Relaxed structures from a DFT study of gaseous SF5; name: sulfur pentafluoride

They can include metastable forms and fragments. An ion may have rearranged or come apart. Learned potentials proposed many of the starting structures.

The neutral form of SF5 (5 F and 1 S atoms, doublet), relaxed in ωB97X-D3(BJ):
6
pbc="F F F"
S -0.081 0.122 -0.173
F -1.174 -1.008 -0.514
F 0.948 -0.565 -1.2
F 0.978 1.302 0.096
F -1.145 0.859 0.782
F 0.474 -0.709 1.01

The cation of SF5 (5 F and 1 S atoms, charge +1, singlet), relaxed in ωB97X-D3(BJ):
6
pbc="F F F"
S 0 0 0
F -1.16 -0.529 -0.791
F 0.973 -0.645 -0.996
F 0.569 1.352 -0.318
F -0.974 0.644 0.997
F 0.591 -0.821 1.108

The anion of SF5 (5 F and 1 S atoms, charge -1, singlet), relaxed in ωB97X-D3(BJ):
6
pbc="F F F"
S -0.127 0.156 -0.304
F -1.173 -1.219 -0.396
F 1.108 -0.747 -1.108
F 1.021 1.405 0.03
F -1.262 0.933 0.746
F 0.432 -0.527 1.032
